Relaxed surfaces of ZnCdHg2S4 (Cm)

Miller indices refer to the conventional cell with roughly a = 13.5 Å, b = 4.1 Å, c = 21.4 Å, beta = 99.5°. A slab's termination, or an adsorbate's site, needn't be the most stable one. Unless it was free, the lattice is the bulk crystal's, which may come from another functional.

A (010) slab (18 Cd, 36 Hg, 72 S and 18 Zn atoms), relaxed in r2SCAN with the first 48 atoms held:
144
Lattice="13.5049 0 0 -3.5195 21.0984 0 0 0 24.5227" pbc="T T F"
Zn 0 0.001 11.247
S 7.23 1.148 11.247
Hg 9.748 1.621 11.247
S 3.601 3.055 11.247
Hg 6.123 3.462 11.247
S -0.027 4.901 11.247
Hg 2.489 5.339 11.247
S 9.872 6.746 11.247
Hg -1.117 7.211 11.247
S 6.233 8.648 11.247
Hg 8.76 9.024 11.247
S 2.632 10.437 11.247
Hg 5.135 10.96 11.247
S -1.002 12.404 11.247
Cd 1.522 12.703 11.247
S 9.011 14.028 11.247
Zn -2.194 14.417 11.247
S 5.095 15.556 11.247
Cd 7.578 16.124 11.247
S 1.436 17.511 11.247
Cd 3.97 17.849 11.247
S -2.079 19.225 11.247
Zn 0.269 19.529 11.247
S 7.674 20.598 11.247
Zn 6.752 0.001 13.276
S 0.478 1.148 13.276
Hg 2.995 1.621 13.276
S 10.354 3.055 13.276
Hg 12.876 3.462 13.276
S 6.726 4.901 13.276
Hg 9.241 5.339 13.276
S 3.12 6.746 13.276
Hg 5.636 7.211 13.276
S -0.52 8.648 13.276
Hg 2.007 9.024 13.276
S 9.385 10.437 13.276
Hg -1.618 10.96 13.276
S 5.75 12.404 13.276
Cd 8.275 12.703 13.276
S 2.258 14.028 13.276
Zn 4.558 14.417 13.276
S -1.657 15.556 13.276
Cd 0.825 16.124 13.276
S 8.189 17.511 13.276
Cd -2.782 17.849 13.276
S 4.674 19.225 13.276
Zn 7.021 19.529 13.276
S 0.922 20.598 13.276
S 3.667 3.024 6.94
S 9.928 6.721 6.929
S 6.215 8.638 6.95
S 2.61 10.44 6.906
S 0.022 4.885 6.964
S -1.085 12.42 6.995
S 9.011 13.956 7.018
S 1.302 17.531 7.032
S -2.119 19.246 7.137
S 7.252 1.117 7.225
S 5.029 15.535 7.205
S 7.765 20.54 7.256
Hg 2.43 5.037 7.644
Hg 8.619 8.69 7.575
Hg 4.987 10.674 7.637
Cd 1.316 12.429 7.564
Cd 7.445 15.766 7.575
Cd 3.698 17.573 7.622
Hg 9.671 1.247 7.65
Hg 6.036 3.212 7.724
Hg 12.325 6.923 7.663
Zn 11.138 14.133 7.727
Zn 0.061 19.273 7.759
Zn 9.94 20.845 7.831
Hg 3.047 1.774 9.037
Hg 12.843 3.622 9.028
Hg 9.289 5.464 9.016
Hg 5.62 7.353 9.037
Hg 2.028 9.19 9.01
Hg -1.622 11.056 9.051
Cd 8.301 12.735 9.119
Cd 0.849 16.184 9.12
Zn 6.78 0.021 9.217
S 10.359 3.132 9.228
S 3.106 6.833 9.218
S -0.501 8.721 9.228
S 9.386 10.447 9.195
S 5.76 12.435 9.215
S 2.237 14.054 9.211
Zn 4.551 14.456 9.197
S 8.202 17.491 9.216
Cd -2.788 17.88 9.156
S 4.683 19.23 9.223
Zn 7.049 19.513 9.22
S 6.756 5.018 9.255
S -1.637 15.609 9.31
S 0.929 20.69 9.325
S 0.538 1.307 9.372
S 7.29 1.307 15.151
S 5.116 15.609 15.213
S 7.682 20.69 15.197
Zn 0.027 0.021 15.306
S 3.607 3.132 15.295
S 0.004 5.018 15.268
S 9.859 6.833 15.305
S 6.251 8.721 15.295
S 2.633 10.447 15.328
S -0.993 12.435 15.307
S 8.99 14.054 15.312
Zn -2.201 14.456 15.326
S 1.45 17.491 15.307
S -2.07 19.23 15.3
Zn 0.296 19.513 15.303
Cd 1.548 12.735 15.403
Cd 7.601 16.184 15.403
Cd 3.964 17.88 15.366
Hg 9.799 1.774 15.486
Hg 6.09 3.622 15.494
Hg 2.537 5.464 15.507
Hg -1.133 7.353 15.485
Hg 8.78 9.19 15.513
Hg 5.131 11.056 15.472
Zn 3.187 20.845 16.692
Hg 12.788 3.212 16.799
Zn 4.386 14.133 16.795
Zn 6.814 19.273 16.764
Hg 2.919 1.247 16.872
Hg 9.182 5.037 16.879
Hg 5.572 6.923 16.86
Hg 1.867 8.69 16.948
Hg -1.765 10.674 16.885
Cd 0.693 15.766 16.947
Cd 10.451 17.573 16.901
Cd 8.069 12.429 16.958
S 0.5 1.117 17.298
S -1.724 15.535 17.318
S 1.012 20.54 17.267
S 4.634 19.246 17.386
S 5.668 12.42 17.528
S 2.258 13.956 17.505
S 8.055 17.531 17.491
S 10.42 3.024 17.583
S 6.774 4.885 17.559
S 3.176 6.721 17.594
S -0.538 8.638 17.573
S 9.363 10.44 17.616

A (11-9) slab (15 Cd, 30 Hg, 60 S and 15 Zn atoms), relaxed in r2SCAN with the first 24 atoms held:
120
Lattice="7.0506 0 0 0.225 39.978 0 0 0 23.1406" pbc="T T F"
S 1.469 39.305 11.291
Cd 3.661 0.102 11.421
S 3.782 2.631 11.432
S 1.244 9.219 11.425
Hg 1.463 36.743 11.399
Zn 5.985 3.398 11.451
Cd 1.243 6.688 11.485
Cd 3.671 10.017 11.522
S 3.762 12.565 11.486
S 3.682 32.49 11.479
Hg 6.102 33.306 11.543
S 6.117 35.855 11.463
S 5.916 5.781 11.59
Zn 6.01 13.299 11.584
S 1.284 29.076 11.596
Hg 3.694 29.936 11.584
Zn 1.214 16.502 11.726
S 3.496 22.294 11.729
S 5.905 25.683 11.661
Hg 1.263 26.528 11.671
S 6.052 15.673 11.8
S 1.088 18.874 11.849
Hg 3.499 19.739 11.83
Hg 5.911 23.126 11.766
S 3.832 32.587 7.086
S 3.582 2.688 7.17
S 5.978 25.729 7.207
S 1.367 29.142 7.151
S 6.333 36.019 7.219
S 6.154 6.046 7.339
S 3.573 22.381 7.252
S 5.775 15.671 7.382
S 1.139 18.991 7.355
S 1.339 39.253 7.458
S 1.262 9.26 7.639
S 3.29 12.411 7.664
Cd 3.321 0.327 7.801
Cd 5.749 3.662 7.841
Hg 3.51 30.241 7.791
Cd 5.971 33.645 7.777
Hg 1.082 26.789 7.865
Zn 1.175 37.037 7.908
Zn 1.007 7.043 8.013
Hg 3.3 20.045 7.983
Hg 5.75 23.379 7.957
Hg 5.528 13.315 8.124
Hg 0.895 16.64 8.073
Zn 3.24 10.21 8.174
Hg 2.673 33.364 9.191
Cd 2.469 3.396 9.327
Hg 0.285 29.869 9.313
S 2.667 35.951 9.255
Cd 5.082 36.763 9.283
Zn 0.107 0.125 9.371
S 2.465 5.941 9.373
Cd 4.885 6.75 9.408
S 4.929 9.297 9.424
Hg 4.918 26.471 9.375
S 5.186 39.292 9.391
Zn 0.13 10.061 9.507
Hg 2.546 23.084 9.451
S 4.91 29.056 9.504
S 0.3 32.451 9.46
S 0.088 2.494 9.576
Zn 2.386 13.229 9.647
Hg 4.772 16.367 9.604
Hg 7.16 19.701 9.553
S 2.488 25.664 9.588
S 4.709 18.93 9.714
S 7.155 22.273 9.673
S 0.164 12.407 9.759
S 2.305 15.58 9.843
S 0.092 2.63 13.338
Hg 0.17 0.047 13.544
Cd 2.513 3.395 13.541
S 2.639 5.929 13.474
S 0.102 12.507 13.463
S 2.599 15.819 13.542
S 2.582 35.782 13.493
S 4.999 39.16 13.497
Zn 4.862 6.682 13.558
S 4.808 9.056 13.583
Cd 0.151 9.988 13.63
Cd 2.525 13.274 13.633
S 7.209 32.366 13.643
Zn 4.857 16.529 13.715
S 4.796 28.908 13.686
Hg 2.599 33.193 13.722
Hg 5.014 36.589 13.717
S 4.931 18.898 13.822
Zn 7.139 19.77 13.825
S 7.1 22.117 13.8
S 2.31 25.599 13.814
Hg 7.208 29.787 13.822
Hg 4.743 26.316 13.903
Hg 2.437 23.077 14.037
Hg 5.616 3.666 15.045
Zn 3.394 10.116 15.039
Hg 3.28 0.301 15.14
Cd 1.069 6.953 15.109
Cd 5.648 13.472 15.196
Cd 0.997 16.819 15.183
Zn 3.415 19.961 15.165
Hg 1.102 36.893 15.163
Zn 5.678 23.104 15.258
Hg 3.314 30.049 15.324
Hg 5.713 33.485 15.305
Hg 0.717 26.682 15.531
S 5.869 6.072 15.553
S 1.406 9.306 15.711
S 3.574 12.265 15.701
S 5.84 15.859 15.714
S 1.352 19.205 15.69
S 3.49 2.668 15.776
S 1.322 39.278 15.778
S 3.773 22.079 15.913
S 3.552 32.44 15.943
S 6.016 35.862 15.916
S 5.803 25.266 15.962
S 1.143 29.037 16.043

A (10-1) slab (6 Cd, 12 Hg, 24 S and 6 Zn atoms), relaxed in r2SCAN with the first 16 atoms held:
48
Lattice="4.0571 0 0 0 23.3421 0 0 0 24.6523" pbc="T T F"
S 0 1.122 11.27
Cd 2.029 2.637 11.311
S 0 6.782 11.25
Hg 2.029 8.35 11.312
S 0 13.021 11.293
Hg 2.029 14.563 11.325
S 0 19.212 11.3
Zn 2.029 20.453 11.359
S 2.029 9.971 13.293
S 2.029 16.152 13.308
Cd 0 5.432 13.405
Hg 0 11.525 13.369
Hg 0 17.707 13.373
Cd 0 23.075 13.416
S 2.029 3.919 13.503
S 2.029 21.53 13.463
S 0 19.023 6.934
S 0 12.979 7.013
S 0 0.94 7.316
S 0 6.698 7.279
Hg 2.029 14.232 7.71
Hg 2.029 20.2 7.713
Cd 2.029 2.231 7.825
Cd 2.029 7.977 7.811
Hg 0 11.563 9.095
Hg 0 17.732 9.118
Zn 0 5.499 9.243
S 2.029 4.23 9.329
S 2.029 9.973 9.288
S 2.029 16.148 9.282
Zn 0 23.151 9.325
S 2.029 21.91 9.529
S 0 1.363 15.372
S 0 7.041 15.381
S 0 13.161 15.369
Zn 2.029 2.613 15.473
Hg 2.029 14.765 15.521
S 0 19.087 15.516
Zn 2.029 20.335 15.526
Hg 2.029 8.636 15.56
Hg 0 5.063 16.894
Zn 0 17.284 16.919
Hg 0 11.263 16.968
Cd 0 22.801 16.973
S 2.029 3.774 17.476
S 2.029 16.341 17.489
S 2.029 21.538 17.498
S 2.029 10.018 17.663

A (001) slab (6 Cd, 12 Hg, 24 S and 6 Zn atoms), relaxed in r2SCAN with the first 28 atoms held:
48
Lattice="7.0506 0 0 2.3346 7.7711 0 0 0 35.4784" pbc="T T F"
S 7.059 2.116 12.288
S 8.226 6.001 12.288
Hg 2.405 1.396 12.812
Hg 3.572 5.281 12.812
S 3.578 3.161 14.255
S 4.745 7.047 14.255
Cd 5.996 2.435 14.554
Cd 7.163 6.32 14.554
S 6.117 0.28 15.88
S 7.284 4.166 15.88
Zn 2.436 3.504 16.268
Zn 3.604 7.39 16.268
S 2.367 1.407 17.408
S 3.535 5.292 17.408
Cd 4.745 0.693 17.976
Cd 5.912 4.578 17.976
S 5.914 2.46 19.363
S 7.081 6.345 19.363
Cd 1.29 1.731 19.701
Cd 2.457 5.616 19.701
S 2.547 3.471 21.076
S 3.715 7.356 21.076
Zn 4.796 2.796 21.381
Zn 5.963 6.681 21.381
S 4.837 0.665 22.449
S 6.005 4.55 22.449
Zn 0 0 22.95
Zn 1.167 3.886 22.95
Hg 7.028 2.109 8.188
S 7.85 4.286 8.354
S 8.856 7.614 8.386
Hg 2.838 3.427 9.499
Hg 3.988 7.239 9.533
S 3.345 1.121 10.365
S 4.576 4.973 10.428
Hg 5.726 0.377 10.97
Hg 6.975 4.279 10.95
S 0.95 1.822 24.088
S 2.079 5.73 24.103
Hg 4.465 5.154 24.44
Hg 3.346 1.133 24.512
S 5.937 6.724 25.908
S 4.271 3.025 25.958
Hg 6.48 2.739 26.65
Hg 4.016 7.244 27.132
S 1.425 2.903 27.882
Hg 1.572 5.236 27.907
S 9.028 7.522 28.236

A (001) slab (6 Cd, 12 Hg, 24 S and 6 Zn atoms), relaxed in r2SCAN with the first 28 atoms held:
48
Lattice="7.0506 0 0 2.3346 7.7711 0 0 0 35.4784" pbc="T T F"
S 7.059 2.116 12.288
S 8.226 6.001 12.288
Hg 2.405 1.396 12.812
Hg 3.572 5.281 12.812
S 3.578 3.161 14.255
S 4.745 7.047 14.255
Cd 5.996 2.435 14.554
Cd 7.163 6.32 14.554
S 6.117 0.28 15.88
S 7.284 4.166 15.88
Zn 2.436 3.504 16.268
Zn 3.604 7.39 16.268
S 2.367 1.407 17.408
S 3.535 5.292 17.408
Cd 4.745 0.693 17.976
Cd 5.912 4.578 17.976
S 5.914 2.46 19.363
S 7.081 6.345 19.363
Cd 1.29 1.731 19.701
Cd 2.457 5.616 19.701
S 2.547 3.471 21.076
S 3.715 7.356 21.076
Zn 4.796 2.796 21.381
Zn 5.963 6.681 21.381
S 4.837 0.665 22.449
S 6.005 4.55 22.449
Zn 0 0 22.95
Zn 1.167 3.886 22.95
Hg 7.046 2.102 8.179
S 7.869 4.28 8.349
S 8.88 7.605 8.385
Hg 2.869 3.422 9.479
Hg 4.023 7.231 9.516
S 3.359 1.122 10.371
S 4.589 4.97 10.437
Hg 6.997 4.272 10.935
Hg 5.749 0.37 10.955
S 0.98 1.816 24.086
S 2.085 5.73 24.109
Hg 3.394 1.122 24.535
Hg 4.462 5.124 24.457
S 5.962 6.698 25.916
S 4.34 2.995 25.965
Hg 6.602 2.722 26.532
Hg 4.055 7.29 27.128
S 1.522 3.019 27.808
Hg 8.627 5.357 27.806
S 9.047 7.642 28.172
